Relaxed point defects in La2MgPtO6 (P21/c)

Each is one defect in a periodic cell, named by the atoms that it adds and removes. Nearby atoms may have rearranged, and its site needn't be the most stable one. Unless it was free, the lattice is the bulk crystal's, which may come from another functional.

Pt in place of one Mg atom (La16Mg7O48Pt9, charge +2), loosely relaxed in r2SCAN:
80
Lattice="-11.1775 0 0.0022 -5.5886 5.6421 -7.9158 -5.5886 -5.6421 -7.9158" pbc="T T T"
O -11.764 0.194 -13.883
La -19.537 -0.239 -13.758
La -14.133 -0.24 -13.814
O -17.18 0.118 -13.843
O -15.612 -1.619 -12.205
O -10.024 -1.633 -12.217
O -15.173 1.204 -12.198
O -9.574 1.186 -12.219
Pt -16.771 0.014 -11.868
Pt -11.181 0.003 -11.895
Mg -13.972 2.821 -11.871
O -18.391 -1.163 -11.535
O -12.793 -1.175 -11.526
O -17.95 1.614 -11.545
O -12.332 1.627 -11.529
La -16.799 -2.511 -9.955
O -14.435 -2.938 -9.889
O -8.843 -2.944 -9.886
La -11.218 -2.579 -9.904
O -10.768 -0.073 -9.933
O -16.31 -0.048 -9.902
La -13.916 0.243 -9.899
La -8.347 0.233 -9.88
O -14.423 2.699 -9.875
O -8.83 2.717 -9.87
La -16.796 2.963 -9.942
La -11.218 3.028 -9.879
O -6.687 -3.985 -8.369
O -7.221 4.497 -8.381
O -12.369 -4.001 -8.282
O -7.213 -1.211 -8.287
O -6.771 1.635 -8.267
O -12.799 4.437 -8.261
O -12.812 -1.231 -8.238
O -12.408 1.635 -8.219
Pt -13.989 -2.829 -7.924
Pt -8.368 -2.839 -7.922
Mg -11.176 -0.001 -7.914
Mg -5.587 -0.001 -7.915
Pt -13.983 2.839 -7.909
Pt -8.36 2.826 -7.9
Pt -16.762 5.64 -7.913
O -9.547 -4.441 -7.568
O -15.582 -1.639 -7.565
O -9.945 -1.638 -7.609
O -9.544 1.235 -7.586
O -15.117 -4.51 -7.467
O -15.139 1.21 -7.538
O -15.663 3.983 -7.459
O -9.976 4.005 -7.546
La -11.139 -3.029 -5.95
O -13.522 -2.719 -5.956
O -7.932 -2.701 -5.953
La -5.556 -2.966 -5.885
La -14.003 -0.237 -5.943
La -8.437 -0.24 -5.929
O -6.042 0.045 -5.926
O -11.583 0.075 -5.896
La -5.552 2.509 -5.874
La -11.129 2.583 -5.924
O -13.509 2.942 -5.942
O -7.913 2.94 -5.938
O -10.021 -1.627 -4.304
O -4.404 -1.616 -4.282
O -9.558 1.176 -4.3
O -3.964 1.162 -4.295
Mg -2.794 -2.821 -3.957
Pt -5.584 -0.017 -3.96
Mg -8.381 2.821 -3.956
Mg -2.793 2.819 -3.957
Pt -11.172 -0.002 -3.934
O -12.778 -1.187 -3.611
O -7.18 -1.205 -3.63
O -12.328 1.632 -3.611
O -6.738 1.62 -3.62
La -2.816 0.24 -2.075
O -5.171 -0.118 -1.986
La -8.215 0.236 -2.008
O -10.587 -0.196 -1.947
Mg -5.586 -0.001 0.002

Pt in place of one Mg atom (La16Mg7O48Pt9, charge +1, atomic moments summing to 1 μB), loosely relaxed in r2SCAN:
80
Lattice="-11.1775 0 0.0022 -5.5886 5.6421 -7.9158 -5.5886 -5.6421 -7.9158" pbc="T T T"
O -11.761 0.189 -13.872
La -14.118 -0.27 -13.841
La -19.548 -0.244 -13.789
O -17.188 0.114 -13.842
O -15.613 -1.626 -12.212
O -10.024 -1.633 -12.226
O -15.158 1.189 -12.218
O -9.568 1.187 -12.247
Pt -16.766 0.012 -11.87
Pt -11.176 0.007 -11.896
O -18.383 -1.168 -11.529
O -12.789 -1.174 -11.539
O -17.939 1.617 -11.531
O -12.329 1.631 -11.529
O -14.411 -2.915 -9.879
O -8.848 -2.93 -9.887
La -11.22 -2.56 -9.902
La -16.784 -2.526 -9.943
O -16.304 -0.067 -9.902
O -10.737 -0.072 -9.938
La -13.911 0.246 -9.903
La -8.342 0.222 -9.881
O -14.437 2.701 -9.876
O -8.872 2.67 -9.887
La -16.821 2.989 -9.909
La -11.229 3.041 -9.885
O -6.707 -3.979 -8.377
O -7.325 4.42 -8.37
O -12.325 -3.975 -8.271
O -12.782 -1.153 -8.284
O -7.204 -1.219 -8.286
O -6.795 1.619 -8.271
O -12.816 4.456 -8.259
O -12.388 1.651 -8.235
Pt -13.932 -2.788 -7.909
Pt -8.371 -2.837 -7.922
Mg -11.176 -0.001 -7.914
Mg -5.587 -0.001 -7.915
Pt -13.981 2.837 -7.908
Pt -8.418 2.785 -7.918
O -9.533 -4.458 -7.569
O -9.964 -1.653 -7.593
O -15.557 -1.621 -7.559
O -10.024 3.976 -7.557
O -15.025 -4.423 -7.463
O -15.148 1.218 -7.541
O -9.572 1.154 -7.543
O -15.645 3.978 -7.449
O -7.915 -2.703 -5.953
La -11.123 -3.043 -5.943
La -5.53 -2.989 -5.92
O -13.48 -2.673 -5.941
La -14.01 -0.226 -5.944
La -8.441 -0.246 -5.927
O -11.615 0.071 -5.891
O -6.048 0.066 -5.926
La -5.569 2.524 -5.884
La -11.13 2.559 -5.926
O -13.504 2.929 -5.941
O -7.938 2.915 -5.949
O -10.022 -1.632 -4.301
O -4.413 -1.619 -4.297
O -9.562 1.173 -4.287
O -3.969 1.167 -4.301
Mg -13.97 -2.821 -3.955
Mg -8.382 -2.822 -3.956
Pt -5.586 -0.013 -3.958
Mg -13.97 2.82 -3.955
Mg -8.381 2.821 -3.956
Pt -11.176 -0.007 -3.933
O -12.783 -1.188 -3.582
O -7.194 -1.19 -3.611
O -12.327 1.632 -3.602
O -6.738 1.625 -3.615
O -10.59 -0.19 -1.957
O -5.161 -0.116 -1.987
La -2.802 0.245 -2.042
La -8.232 0.268 -1.985
Pt -11.176 -0.001 0.003
Mg -5.587 -0.001 0.001

One Mg vacancy (La40Mg19O120Pt20, charge -2), loosely relaxed in r2SCAN:
199
Lattice="11.1774 -5.6421 7.9147 11.1777 -5.6421 -7.9191 5.5886 11.2841 7.9158" pbc="T T T"
O 12.302 -1.658 -4.367
O 12.806 -4.493 -4.316
Mg 8.391 -2.831 -3.975
Mg 13.954 -2.824 -3.979
O 15.158 -6.834 -3.593
O 10.009 -4.042 -3.597
O 15.608 -4.003 -3.606
O 9.548 -1.166 -3.608
O 19.08 -8.515 -1.976
La 16.71 -8.215 -1.972
O 17.227 -5.744 -1.995
La 14.028 -5.404 -1.996
O 7.911 -2.932 -1.982
O 13.506 -2.933 -1.977
La 5.527 -2.565 -1.986
La 11.129 -2.583 -2.018
La 16.714 -2.585 -1.982
O 11.656 -0.134 -2.006
La 8.44 0.246 -1.987
La 14.043 0.254 -1.983
O 11.673 -5.764 -1.939
O 15.114 -6.825 -0.355
O 9.999 -3.988 -0.39
O 15.59 -3.992 -0.356
O 3.952 -1.205 -0.357
O 9.536 -1.193 -0.37
O 15.132 -1.193 -0.356
O 9.995 1.64 -0.365
O 21.117 -9.562 -0.333
O 15.579 1.647 -0.333
O 15.039 4.402 -0.316
Pt 19.529 -8.419 -0.001
Mg 11.177 -5.642 -0.002
Mg 16.753 -5.634 0.007
Pt 8.383 -2.824 -0.014
Pt 13.971 -2.822 -0.003
Mg 5.577 0.001 0.002
Mg 11.173 -0.017 -0.01
Mg 16.771 0.006 -0.003
Pt 8.383 2.821 -0.002
Pt 13.927 2.789 0.002
O 12.349 -1.661 0.349
O 18.428 1.158 0.334
O 12.313 3.966 0.339
O 17.885 -7.258 0.382
O 12.818 -4.445 0.369
O 18.401 -4.446 0.364
O 6.767 -1.644 0.352
O 17.944 -1.648 0.36
O 12.785 1.135 0.372
O 7.231 1.188 0.361
La 22.423 -8.881 1.829
La 2.633 -0.284 1.893
La 16.795 2.642 1.943
La 14.026 5.405 1.908
O 20.031 -8.358 1.961
La 13.917 -5.877 1.992
La 19.514 -5.89 1.983
O 16.28 -5.503 2.001
O 21.88 -5.488 1.98
La 11.223 -3.053 1.966
La 16.825 -3.056 1.979
O 8.841 -2.709 1.958
O 14.445 -2.704 1.962
O 20.029 -2.701 1.965
La 8.328 -0.243 1.979
La 13.924 -0.235 1.978
La 19.512 -0.227 1.98
O 5.077 0.103 1.987
O 10.695 0.09 1.989
O 16.303 0.131 1.987
La 5.637 2.565 1.975
La 11.236 2.57 1.977
O 8.854 2.924 1.967
O 14.405 2.91 1.969
O 3.283 2.963 1.966
O 10.695 5.747 1.982
O 16.366 5.653 2.056
O 17.917 -7.271 3.604
O 18.381 -4.46 3.602
O 23.98 -4.475 3.596
O 12.777 -4.438 3.579
O 6.739 -1.62 3.586
O 12.343 -1.625 3.592
O 17.936 -1.614 3.598
O 7.191 1.179 3.591
O 12.784 1.173 3.608
O 18.388 1.181 3.604
O 6.739 4.013 3.594
O 12.332 4.003 3.595
O 17.929 3.993 3.625
O 12.809 6.797 3.574
Pt 22.355 -5.653 3.941
Pt 11.165 -5.622 3.92
Pt 5.572 0.002 3.95
Pt 11.187 5.635 3.945
Pt 16.757 -5.634 3.967
Mg 8.375 -2.819 3.956
Mg 13.978 -2.822 3.953
Mg 19.568 -2.818 3.956
Pt 11.171 -0.013 3.959
Pt 16.772 0.013 3.953
Pt 22.372 -0.002 3.962
Mg 8.376 2.819 3.955
Mg 13.966 2.822 3.958
Mg 19.569 2.819 3.955
Pt 16.779 5.622 3.992
Pt 5.588 5.653 3.97
O 15.135 -6.796 4.338
O 10.015 -3.992 4.287
O 15.612 -4.003 4.316
O 21.205 -4.013 4.317
O 9.555 -1.18 4.307
O 15.16 -1.173 4.303
O 20.752 -1.178 4.321
O 10.007 1.614 4.314
O 15.6 1.625 4.319
O 21.204 1.621 4.325
O 15.167 4.438 4.332
O 3.964 4.475 4.315
O 9.563 4.46 4.309
O 10.027 7.271 4.307
O 11.577 -5.652 5.856
O 17.249 -5.747 5.93
O 24.66 -2.962 5.945
O 13.539 -2.91 5.942
O 19.09 -2.924 5.944
La 16.708 -2.569 5.934
La 22.308 -2.563 5.935
O 11.64 -0.131 5.925
O 17.249 -0.09 5.922
O 22.866 -0.102 5.924
La 8.431 0.227 5.932
La 14.019 0.235 5.934
La 19.616 0.244 5.933
O 7.914 2.702 5.946
O 13.498 2.704 5.949
La 11.119 3.056 5.932
La 16.72 3.053 5.946
O 6.063 5.488 5.932
O 11.664 5.502 5.91
La 8.431 5.891 5.928
La 14.025 5.878 5.92
La 13.916 -5.405 6.004
La 11.149 -2.641 5.969
La 25.31 0.284 6.018
O 19.103 2.71 5.954
O 7.912 8.359 5.951
La 5.52 8.882 6.084
O 20.713 -1.188 7.55
O 15.159 -1.135 7.54
O 9.542 4.446 7.548
O 15.126 4.446 7.542
O 10.058 7.259 7.53
O 15.631 -3.966 7.573
O 9.515 -1.158 7.578
O 10 1.649 7.552
O 21.177 1.644 7.559
O 15.595 1.661 7.562
Pt 14.016 -2.789 7.909
Mg 11.173 -0.006 7.915
Mg 16.771 0.018 7.921
Mg 22.366 -0.001 7.91
Pt 8.383 2.821 7.916
Pt 13.974 2.822 7.915
Pt 19.56 2.824 7.925
Mg 11.191 5.634 7.905
Pt 8.415 8.42 7.912
O 12.904 -4.401 8.227
O 12.364 -1.647 8.244
O 6.826 9.563 8.244
O 17.949 -1.639 8.276
O 12.811 1.194 8.267
O 18.407 1.193 8.282
O 23.992 1.205 8.268
O 12.353 3.992 8.267
O 17.945 3.988 8.302
O 12.83 6.825 8.267
La 13.9 -0.252 9.895
La 19.506 -0.246 9.897
O 16.287 0.134 9.918
La 11.23 2.585 9.894
La 16.816 2.582 9.931
La 22.416 2.565 9.897
O 14.439 2.934 9.889
O 20.031 2.932 9.894
La 13.917 5.403 9.907
O 10.716 5.744 9.906
O 16.271 5.765 9.85
La 11.233 8.215 9.883
O 8.863 8.516 9.888
O 18.396 1.167 11.52
O 12.336 4.004 11.517
O 17.935 4.042 11.509
O 12.786 6.834 11.504
Mg 13.99 2.824 11.89
Mg 19.553 2.831 11.887
O 15.138 4.493 12.228
O 15.643 1.658 12.279

La in place of one O atom (La17Mg8O47Pt8, charge -4, atomic moments summing to 1 μB), loosely relaxed in r2SCAN:
80
Lattice="-11.1775 0 0.0022 -5.5886 5.6421 -7.9158 -5.5886 -5.6421 -7.9158" pbc="T T T"
O -10.608 0.862 -14.437
La -14.706 -0.236 -14.136
La -19.704 -0.21 -13.997
O -17.277 0.295 -13.877
La -11.851 -0.552 -12.956
O -10.127 -1.785 -12.372
O -15.737 -1.671 -12.384
O -15.209 1.211 -12.366
Mg -19.601 -2.762 -11.952
O -8.703 0.929 -12.027
Pt -16.769 0.033 -11.899
Mg -13.989 2.729 -11.868
Mg -19.414 2.812 -11.833
Pt -10.589 1.286 -11.585
O -18.306 -1.242 -11.475
O -17.599 1.811 -11.448
O -12.587 1.481 -11.341
O -12.915 -1.397 -11.159
O -14.621 -3.181 -9.983
O -8.817 -2.979 -9.973
La -16.861 -2.619 -10.036
O -16.184 -0.215 -9.997
La -11.22 -2.546 -9.909
O -14.501 2.767 -9.925
La -8.204 0.271 -9.82
O -8.754 2.843 -9.82
O -10.299 -0.49 -9.742
La -13.735 0.233 -9.702
La -16.754 3.118 -9.712
La -11.276 3.168 -9.732
O -6.882 -4.003 -8.561
O -12.529 -4.081 -8.53
O -6.523 1.542 -8.259
O -13.084 4.611 -8.296
O -7.102 -1.33 -8.221
O -12.59 -1.007 -8.152
O -11.781 1.627 -8.235
Mg -16.65 -0.101 -8.055
O -7.633 4.822 -8.142
Mg -11.424 -5.533 -8.027
Pt -14.129 -3.037 -8.026
Pt -8.404 -2.856 -7.981
Mg -10.882 -0.048 -7.956
Pt -14.051 2.864 -7.96
Pt -8.318 2.935 -7.833
O -9.838 -4.264 -7.727
O -15.511 -1.626 -7.659
O -14.989 1.065 -7.608
O -10.409 4.105 -7.591
O -9.207 1.119 -7.483
O -9.852 -1.646 -7.336
O -5.243 4.094 -7.297
La -13.849 -0.38 -6.086
La -5.372 2.243 -6.099
La -11.236 2.437 -6.071
O -7.931 -2.904 -6.001
O -13.571 -2.809 -6.021
La -5.548 -2.673 -5.986
O -5.938 -0.123 -5.999
O -13.533 2.999 -5.985
La -11.2 -2.911 -5.874
La -8.365 -0.317 -5.921
O -11.479 -0.053 -5.915
O -7.79 3.227 -5.856
O -3.882 1.113 -4.377
O -9.531 1.186 -4.42
O -9.868 -1.563 -4.271
O -4.158 -1.494 -4.329
Pt -11.098 0 -3.971
Pt -5.51 -0.038 -4.024
Mg -8.452 2.828 -3.988
O -6.79 1.514 -3.787
O -12.355 1.576 -3.778
O -7.09 -1.286 -3.746
O -12.662 -1.209 -3.665
La -8.318 0.21 -2.214
La -2.81 0.232 -2.198
O -10.71 -0.054 -1.961
O -5.178 -0.023 -2.047
Mg -0.252 0.106 -0.156
